Relaxed surfaces of Hf2Ca2ON3 (R-3m)

Miller indices refer to the conventional cell with roughly a = 6.6 Å, c = 16.2 Å. A slab's termination, or an adsorbate's site, needn't be the most stable one. Unless it was free, the lattice is the bulk crystal's, which may come from another functional.

A (01-12) slab (12 Ca, 12 Hf, 18 N and 6 O atoms), relaxed in r2SCAN with the first 16 atoms held:
48
Lattice="6.5943 0 0 0 6.6217 0 0 0 26.9134" pbc="T T F"
N 0.148 0 12.183
O 3.161 0 12.193
Hf 1.635 1.655 12.28
Ca 4.932 1.655 12.28
Hf 1.635 4.966 12.28
Ca 4.932 4.966 12.28
O 0.108 3.311 12.367
N 3.122 3.311 12.378
N 1.61 1.806 14.502
N 1.61 4.816 14.502
Ca 3.27 0 14.617
Ca 6.567 0 14.617
Hf 3.27 3.311 14.617
Hf 6.567 3.311 14.617
N 4.929 1.806 14.731
N 4.929 4.816 14.731
Ca 1.654 1.659 7.532
N 3.541 3.311 7.517
Ca 1.654 4.963 7.532
N 6.405 0 7.638
O 6.427 3.311 7.626
O 3.447 0 7.717
Hf 4.953 1.67 7.795
Hf 4.953 4.952 7.795
N 4.941 1.524 9.815
N 4.941 5.098 9.815
Hf 0.058 0 9.967
Hf 3.237 0 9.965
N 1.653 1.499 9.99
Ca 0.038 3.311 9.99
Ca 3.254 3.311 9.975
N 1.653 5.123 9.99
Ca 1.61 1.696 16.923
N 3.427 3.311 16.898
O 6.416 3.311 16.905
Ca 1.61 4.925 16.923
Hf 4.904 1.704 16.957
Hf 4.904 4.918 16.957
O 3.369 0 17.066
N 6.411 0 17.059
Hf 6.547 0 19.11
N 4.911 1.499 19.145
N 4.911 5.122 19.145
Hf 3.182 0 19.175
N 1.626 1.455 19.31
N 1.626 5.166 19.31
Ca 3.266 3.311 19.4
Ca 6.581 3.311 19.473
